Relaxed surfaces of Sr3AlO4F (Pnma)

Miller indices refer to the conventional cell with roughly a = 9.9 Å, b = 7.7 Å, c = 6.8 Å. A slab's termination, or an adsorbate's site, needn't be the most stable one. Unless it was free, the lattice is the bulk crystal's, which may come from another functional.

A (011) slab (12 Al, 12 F, 48 O and 36 Sr atoms), relaxed in r2SCAN+rVV10:
108
Lattice="9.8458 0 0 0 10.2999 0 0 0 29.8537" pbc="T T F"
F 6.933 0.328 7.847
F 7.836 5.478 7.847
Sr 8.118 3.044 7.99
Sr 6.651 8.194 7.99
Sr 4.647 0.96 8.234
Sr 0.276 6.11 8.234
O 9.76 1.256 8.522
O 5.632 3.157 8.454
O 5.009 6.406 8.522
O 9.137 8.307 8.454
O 0.74 3.952 8.98
O 4.183 9.102 8.98
O 2.745 1.933 9.203
Sr 3.459 4.461 9.202
O 2.178 7.083 9.203
Sr 1.464 9.611 9.202
Al 1.028 2.28 9.392
Al 3.895 7.429 9.392
Al 5.929 2.81 10.13
Al 8.84 7.96 10.13
Sr 8.175 0.565 10.271
Sr 6.594 5.715 10.271
O 7.636 3.108 10.417
O 7.133 8.258 10.417
O 5.608 1.162 10.57
O 9.16 6.312 10.57
O 0.756 1.845 11.093
O 4.968 3.861 11.137
O 4.166 6.995 11.093
O 9.801 9.01 11.137
Sr 9.57 4.115 11.62
Sr 5.198 9.265 11.62
Sr 3.211 1.959 11.723
Sr 1.712 7.109 11.723
F 2.224 4.479 11.989
F 2.699 9.629 11.989
F 7.657 0.052 12.842
F 7.112 5.202 12.842
Sr 6.537 2.6 13.04
Sr 8.232 7.75 13.04
Sr 0.345 0.409 13.094
Sr 4.578 5.559 13.094
O 4.859 0.707 13.577
O 9.068 2.767 13.587
O 0.064 5.856 13.577
O 5.701 7.917 13.587
O 4.236 3.384 14.214
O 0.687 8.534 14.214
O 2.191 1.477 14.306
O 2.732 6.627 14.306
Sr 1.673 3.991 14.538
Sr 3.249 9.141 14.538
Al 3.908 1.735 14.634
Al 1.015 6.884 14.634
Al 8.831 2.237 15.219
Al 5.938 7.387 15.219
Sr 8.172 5.13 15.316
Sr 6.596 10.28 15.316
O 7.113 2.495 15.547
O 7.655 7.645 15.547
O 9.159 0.587 15.639
O 5.61 5.737 15.639
O 4.145 1.204 16.267
O 9.782 3.265 16.277
O 0.778 6.354 16.267
O 4.987 8.415 16.277
Sr 1.614 1.372 16.814
Sr 5.268 3.563 16.76
Sr 3.309 6.522 16.814
Sr 9.501 8.713 16.76
F 2.734 3.92 17.011
F 2.189 9.07 17.011
F 7.622 4.642 17.865
F 7.147 9.792 17.865
Sr 8.134 2.012 18.131
Sr 6.635 7.162 18.131
Sr 0.275 5.006 18.234
Sr 4.647 10.156 18.234
O 0.045 0.111 18.717
O 4.878 5.261 18.717
O 5.679 2.127 18.761
O 9.089 7.277 18.761
O 0.686 2.809 19.284
O 4.237 7.959 19.284
O 2.713 0.863 19.437
O 2.21 6.013 19.437
Sr 3.252 3.407 19.582
Sr 1.671 8.557 19.582
Al 1.006 1.162 19.723
Al 3.917 6.312 19.723
Al 5.951 1.692 20.462
Al 8.818 6.842 20.462
O 7.668 2.038 20.651
Sr 6.387 4.661 20.652
O 7.101 7.188 20.651
Sr 8.382 9.811 20.652
O 5.663 0.02 20.873
O 9.106 5.169 20.873
O 4.837 2.716 21.332
O 0.086 7.866 21.332
O 0.709 0.814 21.4
O 4.214 5.964 21.4
Sr 9.57 3.011 21.619
Sr 5.199 8.161 21.619
Sr 3.195 0.927 21.863
Sr 1.728 6.077 21.863
F 2.01 3.643 22.007
F 2.913 8.793 22.007

A (010) slab (8 Al, 8 F, 32 O and 24 Sr atoms), relaxed in r2SCAN+rVV10:
72
Lattice="6.8538 0 0 0 9.8458 0 0 0 30.4173" pbc="T T F"
Sr 0.88 1.674 7.851
O 1.218 4.289 7.939
Sr 2.547 6.597 7.851
O 2.209 9.212 7.939
O 6.645 0.092 9.329
Al 2.236 3.951 9.334
O 3.635 5.014 9.329
Al 1.191 8.874 9.334
Sr 4.084 0.283 9.512
O 2.534 2.211 9.453
Sr 6.197 5.206 9.512
O 0.893 7.134 9.453
F 5.863 2.754 9.721
F 4.417 7.676 9.721
O 1.459 4.265 10.895
O 1.968 9.188 10.895
Sr 0.715 1.689 11.222
Sr 2.712 6.612 11.222
Sr 4.108 3.286 11.543
Sr 6.173 8.209 11.543
O 4.651 0.692 11.816
O 5.63 5.615 11.816
O 0.136 0.073 13.303
Al 5.51 1.015 13.292
F 2.293 2.22 13.294
O 5.943 2.727 13.264
Sr 0.714 4.59 13.269
O 3.291 4.996 13.303
Al 4.771 5.938 13.292
F 1.134 7.143 13.294
O 4.338 7.65 13.264
Sr 2.713 9.513 13.269
O 4.697 0.749 14.798
O 5.584 5.672 14.798
Sr 4.12 3.278 15.035
Sr 6.161 8.201 15.035
Sr 0.693 1.645 15.383
Sr 2.734 6.568 15.383
O 1.27 4.174 15.62
O 2.157 9.097 15.62
Sr 4.141 0.333 17.149
F 5.72 2.703 17.123
Al 2.083 3.908 17.126
O 3.562 4.85 17.114
Sr 6.14 5.256 17.149
F 4.561 7.626 17.123
Al 1.344 8.83 17.126
O 6.718 9.772 17.114
O 2.516 2.196 17.153
O 0.911 7.119 17.153
O 1.224 4.23 18.601
O 2.203 9.153 18.601
Sr 0.681 1.637 18.875
Sr 2.746 6.56 18.875
Sr 4.142 3.234 19.195
Sr 6.139 8.157 19.195
O 4.886 0.658 19.522
O 5.395 5.581 19.522
F 2.437 2.169 20.696
F 0.99 7.092 20.696
Sr 0.657 4.639 20.905
Sr 2.77 9.562 20.905
O 5.961 2.712 20.964
O 4.32 7.635 20.964
Al 5.663 0.972 21.083
O 3.218 4.831 21.088
Al 4.618 5.894 21.083
O 0.209 9.754 21.088
O 4.645 0.634 22.479
O 5.636 5.557 22.479
Sr 4.307 3.249 22.566
Sr 5.974 8.172 22.566

A (201) slab (12 Al, 12 F, 48 O and 36 Sr atoms), relaxed in r2SCAN+rVV10:
108
Lattice="7.6885 0 0 0 16.8772 0 0 0 29.6927" pbc="T T F"
F 1.922 0.461 8.004
O 5.766 11.68 8.933
F 5.766 14.701 9.024
O 1.922 14.387 9.236
Sr 3.877 16.394 9.253
Sr 7.656 16.394 9.253
Sr 1.922 2.323 9.568
Sr 3.861 12.807 9.789
Sr 7.672 12.807 9.789
O 4.208 1.923 10.139
O 7.325 1.923 10.139
O 1.922 4.461 10.415
Al 5.766 10.7 10.36
Sr 1.922 8.995 10.704
O 4.282 9.855 10.727
O 7.251 9.855 10.727
Al 5.766 1.567 10.823
O 1.922 16.787 10.82
Sr 5.766 7.661 10.949
Al 1.922 15.019 10.885
O 5.766 16.685 11.004
O 0.446 6.935 11.114
O 3.399 6.935 11.114
Al 1.922 6.006 11.207
F 1.922 11.832 11.409
O 5.766 12.041 11.621
O 0.386 14.604 11.565
O 3.458 14.604 11.565
Sr 3.91 3.987 11.956
Sr 7.623 3.987 11.956
Sr 5.766 14.39 12.345
O 5.766 2.248 12.462
F 1.922 2.295 12.501
Sr 0.167 0.302 12.662
Sr 3.677 0.302 12.662
O 5.766 5.667 12.679
O 1.922 5.422 12.928
O 1.922 8.991 13.081
Sr 4.038 10.831 13.05
Sr 7.495 10.831 13.05
F 5.766 8.699 13.248
Sr 1.922 13.63 13.61
Sr 0.198 7.094 13.682
Sr 3.647 7.094 13.682
F 5.766 16.273 13.992
O 1.922 16.006 14.209
Al 5.766 5.082 14.35
O 4.28 13.398 14.258
O 7.253 13.398 14.258
O 4.274 4.24 14.632
O 7.259 4.24 14.632
Al 1.922 9.594 14.729
O 1.922 11.345 14.677
Sr 1.922 3.533 14.755
Sr 5.766 2.034 14.937
O 5.766 11.099 15.015
Al 5.766 12.85 14.964
O 0.429 1.327 15.061
O 3.415 1.327 15.061
Al 1.922 0.485 15.343
O 0.436 9.046 15.435
O 3.409 9.046 15.435
O 5.766 6.438 15.484
F 1.922 6.171 15.701
Sr 4.042 15.35 16.011
Sr 7.491 15.35 16.011
Sr 5.766 8.814 16.082
F 1.922 13.745 16.444
Sr 0.194 11.613 16.642
Sr 3.651 11.613 16.642
O 5.766 13.453 16.612
O 5.766 0.144 16.764
Sr 4.011 5.265 17.031
Sr 7.521 5.265 17.031
O 1.922 16.777 17.014
O 1.922 3.319 17.231
F 5.766 3.272 17.192
Sr 1.922 8.054 17.348
Sr 0.066 1.58 17.736
Sr 3.779 1.58 17.736
O 4.231 7.84 18.128
O 7.302 7.84 18.128
O 1.922 10.402 18.072
F 5.766 10.612 18.284
Al 5.766 16.438 18.486
O 4.29 15.509 18.579
O 7.243 15.509 18.579
O 1.922 5.759 18.689
Sr 1.922 14.783 18.743
Al 5.766 7.425 18.808
Al 1.922 4 18.87
O 5.766 5.657 18.873
O 0.438 12.589 18.966
O 3.407 12.589 18.966
Sr 5.766 13.449 18.989
O 5.766 1.106 19.277
Al 1.922 11.743 19.333
O 0.364 3.643 19.553
O 3.481 3.643 19.553
Sr 0.017 9.637 19.904
Sr 3.827 9.637 19.904
Sr 5.766 3.244 20.125
Sr 0.032 6.05 20.44
Sr 3.812 6.05 20.44
O 5.766 8.056 20.457
F 1.922 7.743 20.668
O 1.922 10.764 20.76
F 5.766 5.106 21.689

A (021) slab (16 Al, 16 F, 64 O and 48 Sr atoms), relaxed in r2SCAN+rVV10 with the first 78 atoms held:
144
Lattice="9.8458 0 0 0 15.7167 0 0 0 31.1713" pbc="T T F"
O 0.733 3.538 11.97
Sr 3.279 4.176 12.05
O 0.074 0.802 12.155
O 9.771 8.937 12.31
Sr 6.567 5.563 12.416
O 9.113 6.201 12.495
Sr 5.243 9.398 12.569
O 2.737 1.729 12.675
Sr 6.567 13.245 12.729
F 2.708 9.77 12.778
Al 1.023 2.09 12.878
O 4.19 6.94 12.91
O 9.113 13.646 13.232
Al 5.946 2.779 13.264
Sr 1.644 7.341 13.413
F 7.631 10.816 13.364
O 7.66 3.14 13.467
Sr 0.32 11.188 13.573
O 4.19 14.385 13.647
Sr 1.644 15.023 13.726
O 4.849 11.649 13.831
O 4.997 4.068 13.987
Sr 8.202 0.694 14.092
O 5.656 1.332 14.172
Sr 9.525 4.529 14.245
Sr 8.202 8.376 14.406
O 2.186 12.576 14.352
F 2.215 4.901 14.454
O 0.733 2.071 14.586
Al 3.9 12.938 14.554
O 5.656 8.777 14.909
Al 8.823 13.626 14.941
F 7.138 5.946 15.041
Sr 3.279 2.471 15.089
O 7.109 13.988 15.143
Sr 4.603 6.319 15.249
O 0.733 9.516 15.323
Sr 3.279 10.154 15.403
O 0.074 6.779 15.508
O 9.771 14.915 15.663
Sr 6.567 11.541 15.768
O 9.113 12.179 15.848
Sr 5.243 15.376 15.922
O 2.737 7.707 16.028
F 2.708 0.031 16.131
Sr 6.567 3.506 16.082
Al 1.023 8.068 16.231
O 4.19 12.918 16.263
O 9.113 3.907 16.585
Al 5.946 8.757 16.617
F 7.631 1.077 16.717
O 7.66 9.118 16.82
Sr 1.644 13.319 16.766
Sr 0.32 1.449 16.926
O 4.19 4.646 16.999
Sr 1.644 5.284 17.079
O 4.849 1.91 17.184
O 4.997 10.045 17.34
Sr 8.202 6.671 17.445
O 5.656 7.309 17.525
Sr 9.525 10.506 17.598
O 2.186 2.837 17.705
F 2.215 10.879 17.807
Sr 8.202 14.354 17.759
Al 3.9 3.199 17.907
O 0.733 8.048 17.939
Al 8.823 3.887 18.293
O 5.656 14.754 18.261
Sr 3.279 8.449 18.442
F 7.138 11.924 18.393
O 7.109 4.249 18.496
Sr 4.603 12.296 18.602
O 0.733 15.493 18.676
Sr 3.279 0.415 18.756
O 0.074 12.757 18.861
O 9.771 5.176 19.016
Sr 6.567 1.802 19.121
O 9.113 2.44 19.201
F 6.2 8.625 7.861
Sr 8.316 12.531 7.909
O 5.694 12.476 8.173
O 0.685 13.446 8.72
Sr 4.698 10.194 8.776
O 9.573 10.755 8.826
Sr 3.215 13.744 8.817
O 2.663 11.452 9.304
Sr 6.72 6.964 9.383
Al 0.94 11.849 9.45
O 9.202 7.482 9.899
Al 5.978 12.729 9.878
F 7.855 4.594 10.122
O 7.69 12.994 10.177
Sr 1.509 8.98 10.318
Sr 0.3 5.297 10.426
O 4.014 8.545 10.369
O 4.987 5.76 10.549
O 4.858 13.867 10.582
O 5.707 11.209 10.79
Sr 8.212 10.559 10.852
Sr 9.59 14.319 10.996
O 2.173 6.528 11.097
Al 3.89 6.975 11.143
Sr 8.081 2.356 11.176
O 0.699 11.777 11.199
F 2.231 14.401 11.215
O 5.663 2.632 11.564
Al 8.818 7.662 11.582
O 7.116 8.038 11.721
Sr 3.225 12.152 11.772
F 7.184 15.668 11.89
Sr 4.607 0.342 11.951
Sr 5.239 5.636 19.221
F 2.662 6.026 19.281
Sr 6.62 9.543 19.399
O 2.73 13.656 19.45
O 4.182 3.345 19.608
Al 1.028 14.032 19.589
Sr 1.765 3.621 19.995
F 7.615 7.293 19.956
O 9.146 9.918 19.972
Al 5.955 14.72 20.029
O 7.673 15.166 20.075
Sr 0.255 7.375 20.175
Sr 1.633 11.135 20.319
O 4.138 10.485 20.382
O 4.859 0.218 20.623
O 4.988 7.828 20.59
Sr 9.546 0.681 20.745
O 5.832 13.149 20.802
Sr 8.337 12.714 20.854
F 1.99 1.384 21.049
O 2.156 8.7 20.995
Al 3.868 8.966 21.294
O 0.644 14.212 21.272
Al 8.905 9.845 21.722
Sr 3.126 14.731 21.788
O 7.183 10.242 21.867
O 0.273 10.94 22.345
Sr 6.631 7.951 22.355
Sr 5.148 11.5 22.395
O 9.161 8.248 22.451
O 4.152 9.219 22.998
Sr 1.529 9.164 23.262
F 3.646 13.069 23.31

A (100) slab (8 Al, 8 F, 32 O and 24 Sr atoms), relaxed in r2SCAN+rVV10:
72
Lattice="6.8538 0 0 0 7.6885 0 0 0 34.9429" pbc="T T F"
O 6.674 5.766 7.911
Sr 2.631 1.922 8.109
O 2.17 4.172 8.517
Al 1.442 5.766 8.549
O 2.17 7.361 8.517
Sr 6.136 3.949 9.335
Sr 6.136 7.584 9.335
O 4.461 1.922 9.627
F 0.956 1.922 10.056
F 4.589 5.766 10.122
O 0.948 5.766 10.391
Sr 2.736 4.1 10.935
Sr 2.736 7.433 10.935
Al 4.75 1.922 11.396
O 5.544 0.43 11.8
O 5.544 3.414 11.8
O 3.221 1.922 12.286
Sr 6.178 5.766 12.283
O 3.596 5.766 12.729
Sr 0.656 1.922 12.818
O 1.282 4.264 13.312
O 1.282 7.269 13.312
Al 2.095 5.766 13.627
Sr 4.113 0.199 14.168
Sr 4.113 3.646 14.168
O 5.949 1.922 14.711
F 5.744 5.766 14.792
F 2.349 1.922 15.208
O 2.476 5.766 15.343
Sr 0.68 4.021 15.835
Sr 0.68 7.511 15.835
Al 5.531 1.922 16.429
O 4.715 0.419 16.709
O 4.715 3.425 16.709
Sr 4.109 5.766 17.159
O 0.163 1.922 17.368
O 6.691 5.766 17.575
Sr 2.745 1.922 17.784
O 2.138 4.263 18.234
O 2.138 7.27 18.234
Al 1.323 5.766 18.514
Sr 6.174 0.177 19.108
Sr 6.174 3.667 19.108
O 4.378 1.922 19.6
F 4.505 5.766 19.735
F 1.11 1.922 20.151
O 0.905 5.766 20.232
Sr 2.741 4.043 20.775
Sr 2.741 7.49 20.775
Al 4.759 1.922 21.316
O 5.572 0.419 21.631
O 5.572 3.425 21.631
Sr 6.198 5.766 22.125
O 3.258 1.922 22.214
Sr 0.676 1.922 22.66
O 3.633 5.766 22.657
O 1.31 4.274 23.143
O 1.31 7.258 23.143
Al 2.104 5.766 23.547
Sr 4.118 0.255 24.008
Sr 4.118 3.589 24.008
O 5.906 1.922 24.552
F 2.265 1.922 24.821
F 5.898 5.766 24.887
O 2.392 5.766 25.316
Sr 0.717 0.105 25.607
Sr 0.717 3.739 25.607
O 4.684 0.327 26.426
Al 5.412 1.922 26.394
O 4.684 3.517 26.426
Sr 4.223 5.766 26.834
O 0.18 1.922 27.032

A (010) slab (12 Al, 12 F, 48 O and 36 Sr atoms), relaxed in r2SCAN+rVV10 with the first 44 atoms held:
108
Lattice="6.8538 0 0 0 9.8458 0 0 0 38.1058" pbc="T T F"
O 4.717 0.733 14.786
O 5.564 5.656 14.786
Sr 4.121 3.279 15.029
Sr 6.16 8.202 15.029
Sr 0.694 1.644 15.389
Sr 2.733 6.567 15.389
O 1.29 4.19 15.631
O 2.137 9.113 15.631
Sr 4.114 0.32 17.131
O 2.522 2.186 17.131
F 5.74 2.708 17.131
Al 2.108 3.9 17.131
O 3.586 4.849 17.131
Sr 6.167 5.243 17.131
O 0.904 7.109 17.131
F 4.541 7.631 17.131
Al 1.319 8.823 17.131
O 6.695 9.771 17.131
O 1.29 4.19 18.631
O 2.137 9.113 18.631
Sr 0.694 1.644 18.873
Sr 2.733 6.567 18.873
Sr 4.121 3.279 19.233
Sr 6.16 8.202 19.233
O 4.717 0.733 19.475
O 5.564 5.656 19.475
O 0.159 0.074 20.975
Al 5.535 1.023 20.975
F 2.313 2.215 20.975
O 5.949 2.737 20.975
Sr 0.687 4.603 20.975
O 3.268 4.997 20.975
Al 4.746 5.946 20.975
F 1.114 7.138 20.975
O 4.331 7.66 20.975
Sr 2.74 9.525 20.975
O 4.717 0.733 22.475
O 5.564 5.656 22.475
Sr 4.121 3.279 22.717
Sr 6.16 8.202 22.717
Sr 0.694 1.644 23.077
Sr 2.733 6.567 23.077
O 1.29 4.19 23.319
O 2.137 9.113 23.319
Sr 0.871 1.68 7.852
O 1.215 4.289 7.935
Sr 2.556 6.603 7.852
O 2.212 9.212 7.935
O 6.648 0.089 9.328
Al 2.232 3.951 9.331
O 3.633 5.012 9.328
Al 1.195 8.874 9.331
Sr 4.086 0.284 9.508
O 2.534 2.211 9.452
Sr 6.195 5.207 9.508
O 0.893 7.134 9.452
F 5.864 2.749 9.708
F 4.417 7.672 9.708
O 1.454 4.264 10.892
O 1.973 9.187 10.892
Sr 0.72 1.689 11.217
Sr 2.707 6.612 11.217
Sr 4.106 3.284 11.536
Sr 6.175 8.207 11.536
O 4.654 0.694 11.809
O 5.627 5.617 11.809
O 0.144 0.069 13.291
Al 5.519 1.013 13.281
F 2.298 2.219 13.298
O 5.947 2.726 13.259
Sr 0.712 4.59 13.269
O 3.283 4.992 13.291
Al 4.761 5.936 13.281
F 1.129 7.141 13.298
O 4.334 7.649 13.259
Sr 2.715 9.513 13.269
Sr 4.139 0.333 24.837
O 2.52 2.197 24.847
F 5.725 2.704 24.807
Al 2.092 3.91 24.825
O 3.57 4.853 24.815
Sr 6.142 5.256 24.837
O 0.907 7.12 24.847
F 4.556 7.627 24.807
Al 1.334 8.832 24.825
O 6.71 9.776 24.815
O 1.227 4.229 26.297
O 2.2 9.152 26.297
Sr 0.679 1.638 26.57
Sr 2.748 6.561 26.57
Sr 4.147 3.234 26.889
Sr 6.134 8.157 26.889
O 4.88 0.659 27.214
O 5.4 5.581 27.214
F 2.437 2.174 28.398
F 0.99 7.097 28.398
Sr 0.659 4.639 28.598
Sr 2.768 9.562 28.598
O 5.961 2.712 28.654
O 4.32 7.635 28.654
Al 5.659 0.971 28.775
O 3.221 4.834 28.778
Al 4.622 5.894 28.775
O 0.206 9.757 28.778
O 4.642 0.634 30.171
O 5.639 5.557 30.171
Sr 4.298 3.243 30.254
Sr 5.983 8.166 30.254

A (011) slab (16 Al, 16 F, 64 O and 48 Sr atoms), relaxed in r2SCAN+rVV10 with the first 52 atoms held:
144
Lattice="9.8458 0 0 0 10.2999 0 0 0 34.9698" pbc="T T F"
O 4.19 3.387 14.245
O 0.733 8.537 14.245
O 2.186 1.447 14.323
O 2.737 6.597 14.323
Sr 1.644 3.964 14.528
Sr 3.279 9.114 14.528
Al 3.9 1.723 14.632
Al 1.023 6.873 14.632
Al 8.823 2.248 15.222
Al 5.946 7.398 15.222
Sr 6.567 0.007 15.325
Sr 8.202 5.157 15.325
O 7.109 2.524 15.531
O 7.66 7.674 15.531
O 9.113 0.584 15.609
O 5.656 5.734 15.609
O 4.19 1.148 16.241
O 0.733 6.298 16.241
O 9.771 3.232 16.324
O 4.997 8.382 16.324
Sr 5.243 3.583 16.719
Sr 9.525 8.733 16.719
Sr 1.644 1.363 16.847
Sr 3.279 6.513 16.847
F 2.708 3.867 17.038
F 2.215 9.017 17.038
F 7.631 4.665 17.932
F 7.138 9.815 17.932
Sr 8.202 2.019 18.123
Sr 6.567 7.169 18.123
Sr 0.32 4.949 18.251
Sr 4.603 10.099 18.251
O 0.074 0.151 18.645
O 4.849 5.301 18.645
O 5.656 2.234 18.729
O 9.113 7.384 18.729
O 2.737 0.858 19.439
O 0.733 2.798 19.361
O 2.186 6.008 19.439
O 4.19 7.948 19.361
Sr 3.279 3.375 19.644
Sr 1.644 8.525 19.644
Al 1.023 1.134 19.748
Al 3.9 6.284 19.748
Al 5.946 1.659 20.338
Al 8.823 6.809 20.338
Sr 6.567 4.568 20.442
Sr 8.202 9.718 20.442
O 7.66 1.935 20.647
O 7.109 7.085 20.647
O 9.113 5.145 20.725
O 5.656 10.295 20.725
F 6.928 0.329 7.832
F 7.84 5.479 7.832
Sr 8.117 3.046 7.992
Sr 6.652 8.196 7.992
Sr 4.645 0.964 8.233
Sr 0.278 6.113 8.233
O 9.761 1.259 8.521
O 5.63 3.165 8.46
O 5.008 6.409 8.521
O 9.138 8.315 8.46
O 0.741 3.954 8.989
O 4.182 9.104 8.989
O 2.745 1.935 9.21
Sr 3.455 4.463 9.222
O 2.178 7.085 9.21
Sr 1.468 9.613 9.222
Al 1.027 2.279 9.395
Al 3.896 7.429 9.395
Al 5.93 2.806 10.133
Al 8.839 7.956 10.133
Sr 8.177 0.563 10.27
Sr 6.591 5.713 10.27
O 7.636 3.104 10.422
O 7.132 8.254 10.422
O 5.612 1.155 10.553
O 9.157 6.305 10.553
O 0.751 1.835 11.094
O 4.172 6.985 11.094
O 4.972 3.847 11.154
O 9.796 8.997 11.154
Sr 9.572 4.122 11.609
Sr 5.196 9.272 11.609
Sr 3.211 1.951 11.723
Sr 1.712 7.101 11.723
F 2.226 4.472 11.975
F 2.697 9.622 11.975
F 7.655 0.075 12.829
F 7.114 5.225 12.829
Sr 6.545 2.615 13.039
Sr 8.224 7.765 13.039
Sr 0.345 0.403 13.108
Sr 4.578 5.553 13.108
O 4.857 0.733 13.545
O 0.065 5.883 13.545
O 9.104 2.808 13.608
O 5.665 7.958 13.608
O 0.742 0.574 21.362
O 4.988 2.65 21.425
O 4.181 5.724 21.362
O 9.78 7.8 21.425
Sr 3.301 0.768 21.931
Sr 9.501 2.979 21.862
Sr 1.622 5.917 21.931
Sr 5.268 8.129 21.862
F 2.191 3.307 22.141
F 2.732 8.457 22.141
F 7.149 4.06 22.995
F 7.62 9.21 22.995
Sr 6.635 1.431 23.247
Sr 8.134 6.581 23.247
Sr 4.649 4.41 23.361
Sr 0.273 9.56 23.361
O 0.049 4.685 23.816
O 4.873 9.835 23.816
O 9.095 1.547 23.875
O 5.674 6.697 23.875
O 4.234 2.227 24.417
O 0.689 7.377 24.417
O 2.21 0.278 24.548
O 2.713 5.428 24.548
Sr 1.668 2.819 24.699
Sr 3.255 7.969 24.699
Al 3.916 0.577 24.837
Al 1.007 5.727 24.837
Al 8.819 1.103 25.575
Al 5.95 6.253 25.575
Sr 8.378 4.069 25.748
Sr 6.391 9.219 25.748
O 7.101 1.447 25.76
O 7.668 6.597 25.76
O 5.664 4.578 25.981
O 9.105 9.728 25.981
O 0.085 2.124 26.449
O 4.838 7.274 26.449
O 4.215 0.217 26.509
O 0.707 5.367 26.509
Sr 5.201 2.419 26.737
Sr 9.568 7.569 26.737
Sr 1.729 0.336 26.978
Sr 3.194 5.486 26.978
F 2.917 3.054 27.137
F 2.006 8.204 27.137
